Relaxed structures: ZrNBr on MoS2

In the stack, the two sheets are strained by up to about 3% to share a cell.

The stack (Br6Mo4N6S8Zr6), relaxed in r2SCAN+rVV10:
30
Lattice="6.3297 0 0 -3.1649 5.4817 0 0 0 27.1448" pbc="T T F"
S 0 1.827 6.996
S 3.165 1.827 6.996
S -1.582 4.568 6.996
S 1.582 4.568 6.996
Mo 0 0 8.555
Mo 3.165 0 8.555
Mo -1.583 2.741 8.556
Mo 1.582 2.74 8.556
S -0.002 1.827 10.116
S 3.165 1.828 10.118
S -1.582 4.571 10.112
S 1.583 4.566 10.115
Br 4.529 0.172 13.589
Br 1.365 1.998 13.588
Br -1.801 3.822 13.591
Zr 2.42 0.17 15.568
Zr -0.745 1.997 15.568
Zr 2.42 3.824 15.568
N 0.31 0.17 16.003
N 3.475 1.997 16.004
N 0.31 3.825 16.003
N 2.42 0.17 17.729
N -0.745 1.997 17.729
N 2.42 3.825 17.729
Zr 0.31 0.17 18.165
Zr 3.475 1.997 18.165
Zr 0.31 3.824 18.165
Br 4.53 0.17 20.143
Br 1.365 1.997 20.143
Br -1.8 3.825 20.143
